Relaxed point defects in W3O8Zn3 (R3m)

Each is one defect in a periodic cell, named by the atoms that it adds and removes. Nearby atoms may have rearranged, and its site needn't be the most stable one. Unless it was free, the lattice is the bulk crystal's, which may come from another functional.

Zn in place of one W atom (O48W17Zn19, charge -3, atomic moments summing to 0.9 μB), loosely relaxed in r2SCAN:
84
Lattice="-2.8887 -8.3389 5.3732 -8.666 1.6678 5.3732 -8.666 -1.6678 -5.3732" pbc="T T T"
Zn -8.634 -1.7 -5.247
O -10.028 -2.487 -3.907
W -8.668 -3.558 -2.731
O -8.709 -1.702 -1.543
O -5.822 -1.495 -1.461
O -9.976 -4.256 -1.3
O -7.364 -4.261 -1.292
O -11.565 -1.492 -1.328
Zn -11.554 -3.302 -0.791
Zn -5.784 -3.262 -0.845
Zn -5.674 -0.053 0.012
Zn -14.439 -5.002 0.141
Zn -8.647 -5.01 0.139
Zn -11.6 -0.005 0.169
Zn -11.607 -6.646 0.452
Zn -8.638 -1.675 0.491
Zn -2.855 -1.672 0.476
Zn -14.436 -1.627 0.552
O -11.563 -3.36 1.149
O -5.777 -3.352 1.123
O -11.595 -8.419 1.284
O -8.673 -8.337 1.299
O -15.827 -5.771 1.446
O -10.099 -5.729 1.361
O -4.394 -0.814 1.427
O -13.096 -5.782 1.47
O -7.319 -5.794 1.488
O -14.449 -3.404 1.49
O -8.665 -3.417 1.499
O -2.884 -3.419 1.472
O -12.864 -0.899 1.473
O -15.964 -0.783 1.511
O -10.13 -0.831 1.502
O -7.126 -0.81 1.462
W -15.737 -9.016 2.646
W -13.131 -9.043 2.631
W -18.572 -4.057 2.637
W -16.089 -4.065 2.643
W -12.806 -4.067 2.647
W -10.323 -4.084 2.638
W -7.018 -4.063 2.636
W -4.536 -4.062 2.624
W -11.523 -1.917 2.645
W -5.766 -1.901 2.612
W -10.076 -8.916 2.674
W -14.489 -6.923 2.674
W -8.856 -6.838 2.679
Zn -12.935 0.801 2.696
O -2.892 -5 3.731
O -14.462 -4.997 3.786
O -8.672 -4.944 3.806
O -11.371 -0.107 3.828
O -5.776 -0.018 3.758
O -7.373 -7.551 3.902
O -15.793 -7.572 4.143
O -13.211 -7.586 4.128
O -4.19 -7.605 4.067
O -17.338 -4.854 4.074
O -11.576 -4.833 4.1
O -5.762 -4.847 4.071
O -12.855 -2.575 4.077
O -10.228 -2.626 4.096
O -7.061 -2.579 4.067
O -4.463 -2.589 4.057
O -8.59 0.157 4.079
O -10.027 -7.555 4.22
Zn -11.641 -6.667 4.591
Zn -5.827 -6.713 4.572
Zn -8.662 -1.672 4.579
Zn -17.351 -6.658 4.766
Zn -11.558 -3.338 5.52
Zn -14.475 -5.044 5.928
Zn -8.657 -5.015 5.86
O -11.533 -6.662 6.525
O -5.79 -6.656 6.53
O -8.659 -1.668 6.524
O -14.319 -6.766 6.848
O -8.68 -6.788 6.75
O -12.927 -4.141 6.85
O -10.169 -4.126 6.844
W -12.756 -7.409 8.011
W -10.264 -7.383 7.985
W -11.533 -5.251 8.013
O -10.212 -5.922 9.435

Zn in place of one O atom (O47W18Zn19, charge +2), loosely relaxed in r2SCAN:
84
Lattice="-2.8887 -8.3389 5.3732 -8.666 1.6678 5.3732 -8.666 -1.6678 -5.3732" pbc="T T T"
Zn -8.668 -1.664 -5.202
O -10.055 -2.467 -3.895
W -8.662 -3.571 -2.8
O -8.659 -1.662 -1.65
O -9.957 -4.237 -1.352
O -7.368 -4.238 -1.353
O -11.54 -1.509 -1.265
O -5.791 -1.5 -1.281
Zn -11.534 -3.342 -0.73
Zn -5.792 -3.333 -0.739
Zn -8.66 -4.998 0.134
Zn -14.421 -5.008 0.191
Zn -11.551 -0.002 0.179
Zn -5.786 0 0.17
Zn -8.664 -1.665 0.276
Zn -11.552 -6.663 0.53
Zn -14.407 -1.66 0.519
Zn -2.92 -1.659 0.514
O -8.645 -8.319 1.175
O -11.557 -3.344 1.221
O -5.774 -3.339 1.217
O -11.557 -8.413 1.493
O -15.823 -5.796 1.505
O -13.057 -5.787 1.542
O -10.032 -5.757 1.49
O -7.288 -5.758 1.497
O -14.422 -3.41 1.531
O -8.665 -3.353 1.491
O -2.906 -3.415 1.522
O -15.943 -0.794 1.477
O -12.895 -0.809 1.518
O -10.111 -0.833 1.522
O -7.221 -0.829 1.516
O -4.438 -0.81 1.516
W -9.907 -9.043 2.644
W -18.58 -4.056 2.615
W -16.081 -4.06 2.614
W -15.694 -9.061 2.685
W -13.201 -9.054 2.655
W -7.414 -9.052 2.672
W -14.442 -6.9 2.687
W -8.66 -6.889 2.667
W -12.801 -4.067 2.704
W -10.314 -4.074 2.697
W -7.017 -4.069 2.698
W -4.528 -4.061 2.7
W -11.572 -1.899 2.703
W -5.76 -1.895 2.702
Zn -8.662 -1.683 2.888
O -14.429 -5.006 3.82
O -8.665 -5.01 3.796
O -2.901 -5.004 3.821
O -11.564 0 3.8
O -5.773 -0.002 3.803
O -17.333 -4.828 4.04
O -15.741 -7.596 4.121
O -13.135 -7.607 4.109
O -9.972 -7.591 4.095
O -7.372 -7.587 4.108
O -4.194 -7.602 4.134
O -11.538 -4.833 4.142
O -5.789 -4.826 4.135
O -12.846 -2.581 4.137
O -4.481 -2.579 4.129
O -8.666 0.032 4.146
O -10.144 -2.528 4.163
O -7.179 -2.526 4.173
Zn -17.326 -6.655 4.609
Zn -11.559 -6.679 4.646
Zn -5.787 -6.67 4.631
Zn -8.658 -1.674 5.502
Zn -11.57 -3.344 5.56
Zn -14.44 -5 5.899
Zn -8.667 -5.034 5.893
O -11.56 -6.66 6.596
O -5.795 -6.663 6.567
O -14.414 -6.757 6.89
O -8.695 -6.766 6.894
O -12.941 -4.13 6.925
O -10.184 -4.14 6.895
W -12.814 -7.375 8.073
W -10.3 -7.372 8.072
W -11.562 -5.222 8.076
O -10.255 -5.928 9.503

Zn in place of one O atom (O47W18Zn19, charge -2, atomic moments summing to 1.7 μB), loosely relaxed in r2SCAN:
84
Lattice="-2.8887 -8.3389 5.3732 -8.666 1.6678 5.3732 -8.666 -1.6678 -5.3732" pbc="T T T"
Zn -8.66 -1.64 -5.24
O -10.071 -2.472 -3.995
W -8.672 -3.568 -2.838
O -9.977 -4.284 -1.381
O -7.356 -4.283 -1.382
O -11.592 -1.502 -1.381
O -5.734 -1.486 -1.392
Zn -8.653 -1.654 -1.216
Zn -11.466 -3.29 -0.754
Zn -5.863 -3.281 -0.773
Zn -14.41 -5.003 0.143
Zn -8.658 -4.881 0.113
Zn -11.452 -0.061 0.113
Zn -5.879 -0.046 0.104
Zn -11.533 -6.621 0.451
Zn -14.396 -1.671 0.478
Zn -2.937 -1.674 0.463
Zn -8.672 -1.671 0.935
O -8.511 -8.247 1.047
O -11.557 -3.34 1.189
O -5.774 -3.307 1.172
O -11.554 -8.372 1.389
O -15.836 -5.805 1.416
O -10.03 -5.756 1.437
O -7.25 -5.734 1.437
O -2.899 -3.424 1.431
O -15.928 -0.797 1.386
O -12.892 -0.804 1.448
O -4.436 -0.796 1.438
O -13.062 -5.795 1.454
O -14.433 -3.42 1.452
O -8.675 -3.481 1.685
O -10.249 -0.775 1.684
O -7.088 -0.756 1.658
W -13.215 -9.062 2.536
W -9.893 -9.038 2.531
W -15.724 -9.044 2.595
W -7.383 -9.029 2.584
W -14.484 -6.901 2.591
W -8.618 -6.874 2.582
W -18.572 -4.079 2.587
W -16.103 -4.08 2.588
W -4.497 -4.04 2.638
W -12.833 -4.079 2.654
W -10.349 -4.091 2.697
W -6.983 -4.056 2.681
W -11.609 -1.919 2.699
W -5.728 -1.888 2.683
O -14.469 -5.019 3.747
O -2.879 -4.999 3.743
O -8.655 -5.017 3.792
O -11.579 0.005 3.798
O -5.76 0.012 3.801
O -13.174 -7.567 3.991
O -9.932 -7.545 3.978
O -15.728 -7.611 4.06
O -7.38 -7.597 4.051
O -4.189 -7.553 4.094
O -11.605 -4.897 4.108
O -17.341 -4.805 4.056
O -5.723 -4.827 4.088
O -12.931 -2.61 4.109
O -10.298 -2.61 4.129
O -7.039 -2.578 4.114
O -4.406 -2.579 4.089
O -8.666 0.176 4.122
Zn -5.811 -6.67 4.532
Zn -17.284 -6.638 4.512
Zn -8.674 -1.688 4.527
Zn -11.557 -6.781 4.604
Zn -11.607 -3.374 5.523
Zn -14.451 -5.011 5.829
Zn -8.675 -5.023 5.836
O -5.915 -6.608 6.435
O -8.668 -1.805 6.432
O -11.558 -6.696 6.547
O -14.379 -6.752 6.81
O -8.725 -6.759 6.823
O -10.201 -4.167 6.815
O -12.953 -4.139 6.863
W -11.553 -5.221 8.012
W -12.804 -7.364 8.06
W -10.305 -7.362 8.058
O -10.245 -5.876 9.459

Zn in place of one O atom (O47W18Zn19, charge -4), loosely relaxed in r2SCAN:
84
Lattice="-2.8887 -8.3389 5.3732 -8.666 1.6678 5.3732 -8.666 -1.6678 -5.3732" pbc="T T T"
Zn -8.666 -1.793 -5.179
O -10.044 -2.338 -3.761
W -9.93 -5.731 -2.625
W -8.663 -3.541 -2.624
O -8.65 -1.536 -1.51
O -11.565 -1.507 -1.252
O -9.983 -4.24 -1.187
O -7.328 -4.242 -1.205
O -5.754 -1.455 -1.237
Zn -11.609 -3.344 -0.828
Zn -5.723 -3.305 -0.826
Zn -14.53 -4.992 0.157
Zn -8.661 -5.016 0.164
Zn -11.658 -0.037 0.175
Zn -15.198 -2.088 0.407
Zn -2.145 -2.084 0.403
Zn -11.588 -6.715 0.518
Zn -8.656 -1.619 0.462
O -11.647 -3.39 1.097
O -5.696 -3.375 1.102
O -8.682 -8.345 1.189
O -10.043 -5.842 1.445
O -7.28 -5.834 1.421
O -8.667 -3.375 1.408
O -10.183 -0.807 1.432
O -7.148 -0.783 1.428
O -11.542 -8.405 1.529
O -13.075 -5.829 1.478
O -12.981 -0.77 1.523
O -4.362 -0.768 1.523
O -15.731 -5.866 1.591
O -14.372 -3.494 1.58
O -2.969 -3.478 1.595
O -15.936 -0.67 1.652
W -10.338 -4.08 2.546
W -8.641 -6.882 2.645
W -7.003 -4.078 2.551
W -11.63 -1.916 2.552
W -5.712 -1.902 2.557
W -15.696 -9.063 2.666
W -7.419 -9.06 2.655
W -13.186 -9.027 2.719
W -9.904 -9.002 2.713
W -14.425 -6.906 2.71
W -16.074 -4.071 2.735
W -12.794 -4.103 2.654
W -4.545 -4.102 2.654
O -8.662 -4.949 3.614
O -11.536 -0.036 3.664
O -5.807 -0.025 3.693
O -14.337 -5.059 3.856
O -3.022 -5.084 3.873
O -10.313 -2.603 3.896
O -7.014 -2.61 3.918
O -8.661 0.21 3.925
Zn -8.661 -1.686 3.966
O -4.223 -7.666 4.112
O -15.771 -7.59 4.114
O -7.312 -7.557 4.07
O -9.902 -7.514 4.146
O -11.479 -4.827 4.078
O -5.854 -4.847 4.073
O -12.828 -2.602 4.06
O -4.513 -2.61 4.06
O -13.145 -7.578 4.197
O -17.334 -4.872 4.178
Zn -17.369 -6.714 4.629
Zn -11.532 -6.654 4.581
Zn -5.745 -6.658 4.663
Zn -11.451 -3.294 5.529
Zn -8.543 -8.246 5.56
Zn -8.672 -4.09 5.787
Zn -14.409 -5.013 5.852
Zn -8.677 -1.642 6.152
O -11.56 -6.59 6.504
O -5.751 -6.659 6.584
O -14.484 -6.744 6.819
O -12.931 -4.141 6.832
O -8.631 -6.733 6.919
O -10.273 -4.173 6.988
W -12.822 -7.368 7.952
W -10.285 -7.339 7.95
W -11.601 -5.231 8.054
O -10.285 -5.954 9.468

Zn in place of one O atom (O47W18Zn19, charge +1, atomic moments summing to 0.9 μB), loosely relaxed in r2SCAN:
84
Lattice="-2.8887 -8.3389 5.3732 -8.666 1.6678 5.3732 -8.666 -1.6678 -5.3732" pbc="T T T"
Zn -8.67 -1.664 -5.2
O -10.071 -2.426 -3.909
W -8.669 -3.56 -2.812
O -8.656 -1.641 -1.643
O -9.975 -4.219 -1.356
O -7.362 -4.222 -1.354
O -11.542 -1.509 -1.26
O -5.787 -1.499 -1.283
Zn -11.551 -3.346 -0.734
Zn -5.784 -3.337 -0.746
Zn -8.663 -5.021 0.087
Zn -14.448 -5.002 0.193
Zn -11.548 -0.003 0.181
Zn -5.784 0.003 0.171
Zn -8.667 -1.673 0.29
Zn -11.558 -6.661 0.521
Zn -14.416 -1.664 0.525
Zn -2.915 -1.659 0.522
O -8.64 -8.32 1.171
O -11.544 -3.343 1.217
O -5.789 -3.335 1.208
O -11.555 -8.402 1.5
O -15.801 -5.829 1.501
O -13.054 -5.791 1.538
O -10.021 -5.762 1.475
O -7.294 -5.763 1.48
O -14.347 -3.401 1.533
O -8.667 -3.363 1.472
O -2.982 -3.402 1.526
O -15.926 -0.754 1.467
O -12.89 -0.808 1.523
O -10.11 -0.835 1.522
O -7.222 -0.826 1.511
O -4.444 -0.807 1.522
W -9.903 -9.04 2.642
W -18.615 -4.033 2.598
W -16.048 -4.039 2.591
W -15.693 -9.059 2.689
W -13.204 -9.053 2.658
W -7.411 -9.051 2.671
W -14.441 -6.902 2.689
W -8.654 -6.889 2.661
W -12.783 -4.071 2.704
W -10.301 -4.075 2.69
W -7.029 -4.068 2.687
W -4.547 -4.065 2.695
W -11.558 -1.905 2.704
W -5.774 -1.9 2.699
Zn -8.658 -1.679 2.956
O -14.386 -5.023 3.824
O -8.662 -5.013 3.794
O -2.949 -5.024 3.826
O -11.563 -0.003 3.803
O -5.776 -0.004 3.808
O -17.333 -4.862 3.978
O -15.739 -7.597 4.128
O -13.128 -7.606 4.117
O -9.964 -7.582 4.095
O -7.368 -7.588 4.109
O -4.203 -7.609 4.135
O -11.511 -4.831 4.147
O -5.814 -4.831 4.133
O -12.833 -2.586 4.138
O -4.496 -2.587 4.127
O -10.141 -2.54 4.156
O -7.176 -2.542 4.166
O -8.666 0.044 4.151
Zn -17.329 -6.654 4.601
Zn -11.553 -6.674 4.647
Zn -5.786 -6.668 4.635
Zn -11.537 -3.332 5.569
Zn -8.65 -1.674 5.646
Zn -14.437 -5.003 5.889
Zn -8.668 -5.017 5.906
O -11.561 -6.67 6.595
O -5.797 -6.665 6.569
O -14.414 -6.759 6.888
O -8.695 -6.764 6.898
O -10.202 -4.172 6.901
O -12.947 -4.134 6.919
W -12.812 -7.381 8.076
W -10.305 -7.375 8.075
W -11.568 -5.226 8.072
O -10.262 -5.928 9.503

Zn in place of one O atom (O47W18Zn19, charge -1, atomic moments summing to 0.8 μB), loosely relaxed in r2SCAN:
84
Lattice="-2.8887 -8.3389 5.3732 -8.666 1.6678 5.3732 -8.666 -1.6678 -5.3732" pbc="T T T"
O -10.048 -2.464 -3.996
W -8.584 -3.548 -2.88
O -7.327 -4.267 -1.392
O -9.912 -4.179 -1.383
O -11.572 -1.501 -1.386
O -5.768 -1.526 -1.414
Zn -8.684 -1.644 -1.166
Zn -5.818 -3.307 -0.753
Zn -11.484 -3.299 -0.749
Zn -11.571 -9.975 0.099
Zn -14.407 -5.013 0.146
Zn -8.645 -4.89 0.122
Zn -5.877 -0.062 0.104
Zn -11.459 -0.049 0.11
Zn -14.351 -1.699 0.435
Zn -11.543 -6.625 0.45
Zn -2.924 -1.665 0.469
Zn -8.677 -1.675 0.984
O -8.589 -8.293 1.065
O -11.551 -3.342 1.192
O -5.783 -3.322 1.181
O -15.899 -0.816 1.305
O -11.553 -8.385 1.373
O -15.844 -5.796 1.427
O -10.037 -5.771 1.444
O -12.89 -0.809 1.445
O -4.436 -0.798 1.438
O -13.064 -5.798 1.462
O -7.272 -5.77 1.471
O -14.424 -3.426 1.45
O -2.887 -3.404 1.455
O -7.088 -0.756 1.647
O -8.671 -3.497 1.679
O -10.259 -0.761 1.676
W -9.884 -9.11 2.47
W -13.212 -9.041 2.531
W -15.718 -9.046 2.591
W -7.395 -9.049 2.584
W -14.49 -6.898 2.589
W -8.665 -6.905 2.592
W -16.087 -4.076 2.593
W -18.563 -4.031 2.607
W -4.499 -4.042 2.645
W -12.827 -4.079 2.659
W -10.344 -4.095 2.7
W -6.988 -4.071 2.692
W -11.6 -1.917 2.7
W -5.735 -1.894 2.684
O -2.863 -4.97 3.749
O -8.672 -5.051 3.802
O -14.473 -5.019 3.752
O -11.591 0.015 3.795
O -5.753 0.008 3.782
O -10.004 -7.653 3.967
O -13.171 -7.557 3.982
O -15.737 -7.607 4.061
O -7.417 -7.619 4.053
O -4.204 -7.538 4.074
O -11.595 -4.88 4.117
O -17.335 -4.783 4.068
O -5.721 -4.836 4.095
O -12.902 -2.615 4.116
O -10.28 -2.608 4.128
O -7.045 -2.587 4.122
O -4.413 -2.579 4.093
O -8.676 0.179 4.105
Zn -5.843 -6.681 4.523
Zn -17.296 -6.628 4.506
Zn -8.668 -1.677 4.534
Zn -11.561 -6.745 4.6
Zn -11.578 -3.354 5.537
Zn -14.448 -5 5.843
Zn -8.685 -5.023 5.852
O -5.917 -6.61 6.431
O -11.558 -6.68 6.541
O -8.664 -1.741 6.456
O -8.72 -6.76 6.824
O -14.41 -6.745 6.819
O -10.182 -4.131 6.85
O -12.945 -4.125 6.857
W -12.811 -7.354 8.049
W -10.308 -7.356 8.048
W -11.552 -5.206 8.008
O -10.25 -5.87 9.451

Zn in place of one O atom (O47W18Zn19, charge -3, atomic moments summing to 0.8 μB), loosely relaxed in r2SCAN:
84
Lattice="-2.8887 -8.3389 5.3732 -8.666 1.6678 5.3732 -8.666 -1.6678 -5.3732" pbc="T T T"
Zn -8.668 -1.638 -5.227
O -10.058 -2.464 -3.969
W -8.624 -3.561 -2.82
O -9.955 -4.281 -1.363
O -7.326 -4.336 -1.378
O -11.629 -1.492 -1.382
O -5.686 -1.488 -1.385
Zn -8.678 -1.647 -1.237
Zn -11.44 -3.272 -0.76
Zn -5.885 -3.271 -0.778
Zn -14.405 -5 0.134
Zn -8.648 -4.879 0.115
Zn -11.425 -0.075 0.106
Zn -5.884 -0.055 0.105
Zn -11.537 -6.628 0.464
Zn -14.377 -1.675 0.469
Zn -2.926 -1.662 0.478
Zn -8.671 -1.676 0.906
O -8.504 -8.247 1.046
O -11.556 -3.34 1.187
O -5.771 -3.306 1.167
O -11.55 -8.378 1.409
O -15.843 -5.795 1.385
O -13.065 -5.79 1.446
O -10.032 -5.761 1.437
O -7.248 -5.732 1.434
O -14.427 -3.422 1.443
O -2.896 -3.418 1.431
O -15.912 -0.803 1.38
O -12.88 -0.807 1.444
O -4.44 -0.794 1.434
O -8.675 -3.48 1.686
O -10.241 -0.781 1.699
O -7.1 -0.759 1.667
W -9.876 -9.074 2.547
W -15.736 -9.029 2.589
W -13.211 -9.048 2.559
W -7.369 -9.023 2.582
W -14.508 -6.896 2.581
W -8.618 -6.884 2.583
W -18.568 -4.069 2.591
W -16.104 -4.097 2.58
W -4.495 -4.033 2.634
W -12.832 -4.08 2.655
W -10.35 -4.095 2.696
W -6.979 -4.054 2.676
W -11.609 -1.923 2.703
W -5.727 -1.887 2.679
O -14.47 -5.016 3.741
O -2.882 -4.996 3.749
O -8.656 -5.018 3.783
O -11.569 0.005 3.808
O -5.773 0.01 3.8
O -9.923 -7.559 3.99
O -13.209 -7.518 3.986
O -15.741 -7.607 4.065
O -7.379 -7.598 4.051
O -4.195 -7.552 4.101
O -11.604 -4.909 4.108
O -17.345 -4.811 4.054
O -5.714 -4.82 4.083
O -12.934 -2.612 4.114
O -10.297 -2.617 4.132
O -7.037 -2.573 4.11
O -4.394 -2.566 4.083
O -8.675 0.177 4.131
Zn -5.818 -6.662 4.533
Zn -17.292 -6.639 4.515
Zn -8.675 -1.689 4.531
Zn -11.56 -6.811 4.599
Zn -11.606 -3.38 5.523
Zn -14.453 -5.012 5.821
Zn -8.68 -5.026 5.833
O -5.985 -6.572 6.416
O -8.673 -1.814 6.43
O -11.564 -6.695 6.549
O -14.368 -6.757 6.794
O -8.755 -6.764 6.815
O -10.21 -4.169 6.817
O -12.955 -4.137 6.864
W -11.557 -5.221 8.015
W -12.809 -7.363 8.064
W -10.312 -7.362 8.062
O -10.254 -5.877 9.467

W in place of one Zn atom (O48W19Zn17, charge +2), loosely relaxed in r2SCAN:
84
Lattice="-2.8887 -8.3389 5.3732 -8.666 1.6678 5.3732 -8.666 -1.6678 -5.3732" pbc="T T T"
Zn -8.676 -1.677 -5.226
O -10.052 -2.465 -3.904
W -8.667 -3.59 -2.764
O -8.668 -1.677 -1.591
O -7.366 -4.257 -1.319
O -9.962 -4.246 -1.306
O -11.547 -1.493 -1.292
O -5.791 -1.491 -1.296
Zn -11.552 -3.331 -0.771
Zn -5.78 -3.339 -0.791
Zn -14.455 -5.01 0.147
Zn -8.665 -5.021 0.125
Zn -11.582 0.027 0.127
W -8.56 -1.58 0.367
Zn -11.551 -6.664 0.5
Zn -14.434 -1.671 0.492
Zn -2.881 -1.676 0.478
O -8.654 -8.331 1.144
O -11.563 -3.334 1.169
O -5.753 -3.328 1.157
O -11.556 -8.415 1.471
O -15.833 -5.809 1.467
O -13.071 -5.8 1.481
O -10.021 -5.763 1.465
O -7.294 -5.768 1.465
O -14.443 -3.415 1.481
O -2.9 -3.415 1.491
O -8.693 -3.253 1.503
O -10.067 -0.894 1.514
O -7.277 -0.875 1.546
O -15.948 -0.792 1.471
O -12.894 -0.789 1.468
O -4.435 -0.8 1.463
W -15.698 -9.059 2.643
W -13.221 -9.052 2.614
W -7.41 -9.055 2.632
W -9.893 -9.046 2.61
W -14.459 -6.894 2.628
W -8.661 -6.888 2.63
W -18.581 -4.063 2.639
W -16.089 -4.068 2.629
W -12.816 -4.063 2.645
W -7.013 -4.05 2.631
W -4.519 -4.066 2.641
W -10.32 -4.052 2.652
W -11.568 -1.901 2.656
W -5.73 -1.909 2.657
O -8.66 -5.001 3.75
O -14.454 -5.013 3.761
O -2.894 -5.007 3.77
O -11.555 0.008 3.754
O -5.772 0.001 3.757
O -15.754 -7.586 4.066
O -13.148 -7.586 4.05
O -9.97 -7.6 4.075
O -7.348 -7.573 4.05
O -4.196 -7.589 4.056
O -17.335 -4.839 4.069
O -11.565 -4.84 4.077
O -5.782 -4.842 4.053
O -12.869 -2.594 4.079
O -10.261 -2.586 4.088
O -7.063 -2.588 4.078
O -4.463 -2.597 4.074
O -8.665 0.18 4.079
Zn -17.335 -6.665 4.582
Zn -11.563 -6.661 4.58
Zn -5.767 -6.663 4.588
Zn -8.66 -1.663 4.566
Zn -8.587 -8.292 5.483
Zn -11.553 -3.334 5.52
Zn -14.444 -5.001 5.842
Zn -8.673 -4.999 5.844
O -11.542 -6.657 6.53
O -5.795 -6.676 6.519
O -8.672 -1.684 6.514
O -14.424 -6.762 6.839
O -8.688 -6.777 6.836
O -12.946 -4.136 6.862
O -10.183 -4.141 6.864
W -12.797 -7.38 8.008
W -10.301 -7.348 8.03
W -11.559 -5.217 8.015
O -10.262 -5.909 9.446

W in place of one Zn atom (O48W19Zn17, charge -2), loosely relaxed in r2SCAN:
84
Lattice="-2.8887 -8.3389 5.3732 -8.666 1.6678 5.3732 -8.666 -1.6678 -5.3732" pbc="T T T"
W -8.666 -1.668 -4.815
W -8.67 -3.456 -2.853
O -8.664 -1.668 -1.572
O -9.962 -4.214 -1.386
O -7.372 -4.214 -1.391
O -11.512 -1.518 -1.37
O -5.819 -1.513 -1.372
Zn -11.533 -3.327 -0.818
Zn -5.794 -3.334 -0.84
Zn -14.453 -5.015 0.131
Zn -8.645 -4.931 0.093
Zn -11.467 -0.017 0.121
Zn -5.862 -0.009 0.111
Zn -11.54 -6.463 0.416
Zn -14.252 -1.76 0.421
Zn -3.078 -1.765 0.412
Zn -8.667 -1.652 0.475
O -8.628 -8.318 1.127
O -11.554 -3.343 1.142
O -5.777 -3.332 1.12
O -11.554 -8.138 1.419
O -15.811 -5.802 1.39
O -7.274 -5.758 1.434
O -10.018 -5.734 1.435
O -2.923 -3.456 1.432
O -15.713 -0.929 1.422
O -1.621 -0.932 1.411
O -12.861 -0.81 1.446
O -4.465 -0.802 1.433
O -13.067 -5.768 1.46
O -14.41 -3.433 1.462
O -8.666 -3.385 1.481
O -10.14 -0.783 1.541
O -7.195 -0.777 1.526
W -13.099 -9.116 2.532
W -10.009 -9.108 2.529
W -15.683 -9.024 2.635
W -7.428 -9.021 2.633
W -14.478 -6.919 2.64
W -8.636 -6.916 2.628
W -18.542 -4.072 2.627
W -16.12 -4.085 2.627
W -12.811 -4.075 2.636
W -10.309 -4.07 2.636
W -7.02 -4.057 2.616
W -4.527 -4.051 2.614
W -11.562 -1.91 2.641
W -5.771 -1.894 2.617
O -14.438 -5.008 3.785
O -8.66 -4.997 3.763
O -2.899 -4.988 3.764
O -11.568 -0.019 3.773
O -5.768 -0.02 3.771
O -13.098 -7.612 4.004
O -10.008 -7.602 3.999
O -5.77 -4.843 4.046
O -7.39 -7.598 4.146
O -11.551 -4.862 4.081
O -17.344 -4.82 4.143
O -12.854 -2.6 4.084
O -10.26 -2.6 4.084
O -7.075 -2.582 4.054
O -4.472 -2.585 4.056
O -18.945 -7.601 4.242
O -15.72 -7.614 4.16
O -4.163 -7.602 4.248
O -8.669 0.197 4.257
Zn -17.292 -6.656 4.568
Zn -11.557 -6.7 4.641
Zn -5.812 -6.667 4.58
Zn -8.669 -1.695 4.571
Zn -11.557 -3.388 5.53
Zn -14.447 -5.026 5.872
Zn -8.677 -5.025 5.885
O -5.81 -6.647 6.505
O -8.664 -1.718 6.491
O -11.558 -6.681 6.625
O -14.367 -6.766 6.869
O -8.746 -6.771 6.868
O -12.934 -4.176 6.898
O -10.221 -4.195 6.868
W -12.804 -7.393 8.111
W -10.309 -7.393 8.109
W -11.554 -5.235 8.106

W in place of one Zn atom (O48W19Zn17, charge -4), loosely relaxed in r2SCAN:
84
Lattice="-2.8887 -8.3389 5.3732 -8.666 1.6678 5.3732 -8.666 -1.6678 -5.3732" pbc="T T T"
W -8.669 -1.67 -4.815
W -8.672 -3.462 -2.855
O -8.661 -1.675 -1.579
O -9.967 -4.214 -1.381
O -7.373 -4.216 -1.386
O -11.496 -1.516 -1.359
O -5.805 -1.526 -1.406
Zn -11.553 -3.333 -0.826
Zn -5.795 -3.331 -0.822
Zn -14.448 -5.02 0.132
Zn -8.648 -4.931 0.093
Zn -11.453 -0.021 0.129
Zn -5.821 0.012 0.06
Zn -11.547 -6.465 0.413
Zn -14.254 -1.779 0.437
Zn -3.078 -1.762 0.424
Zn -8.677 -1.655 0.483
O -8.628 -8.322 1.095
O -11.56 -3.35 1.144
O -5.795 -3.322 1.129
O -7.131 -0.789 1.297
O -11.555 -8.132 1.425
O -15.809 -5.805 1.406
O -7.288 -5.758 1.406
O -10.028 -5.738 1.431
O -2.918 -3.434 1.446
O -15.708 -0.946 1.432
O -1.622 -0.93 1.433
O -4.442 -0.786 1.444
O -13.065 -5.764 1.467
O -14.409 -3.443 1.481
O -8.694 -3.395 1.471
O -12.871 -0.831 1.454
O -10.16 -0.811 1.536
W -13.089 -9.111 2.537
W -10.002 -9.109 2.511
W -15.673 -9.017 2.64
W -7.422 -9.02 2.602
W -8.631 -6.921 2.598
W -18.552 -4.081 2.631
W -16.128 -4.094 2.634
W -10.309 -4.075 2.64
W -7.024 -4.054 2.63
W -4.559 -4.06 2.617
W -11.557 -1.91 2.646
W -5.81 -1.83 2.609
W -14.473 -6.915 2.652
W -12.806 -4.076 2.651
W -7.359 0.84 2.747
O -14.437 -5.007 3.79
O -8.671 -5.012 3.759
O -2.91 -4.967 3.789
O -11.597 -0.034 3.789
O -5.718 -0.024 3.815
O -13.079 -7.607 4.012
O -10.014 -7.588 3.963
O -4.486 -2.577 4.048
O -7.377 -7.598 4.114
O -11.547 -4.871 4.094
O -5.779 -4.854 4.068
O -17.353 -4.831 4.149
O -12.852 -2.6 4.096
O -10.252 -2.604 4.087
O -7.068 -2.62 4.1
O -15.713 -7.609 4.175
O -18.971 -7.626 4.264
O -8.689 0.203 4.348
O -4.189 -7.626 4.374
Zn -17.33 -6.688 4.522
Zn -8.647 -1.682 4.545
Zn -5.81 -6.67 4.582
Zn -11.539 -6.706 4.703
Zn -11.543 -3.387 5.55
Zn -14.443 -5.04 5.891
Zn -8.688 -5.04 5.925
O -5.804 -6.633 6.516
O -8.668 -1.735 6.492
O -11.558 -6.7 6.674
O -14.382 -6.796 6.827
O -8.683 -6.797 6.828
O -12.942 -4.136 6.843
O -10.216 -4.191 6.874
W -12.792 -7.375 8.174
W -11.629 -5.25 8.152
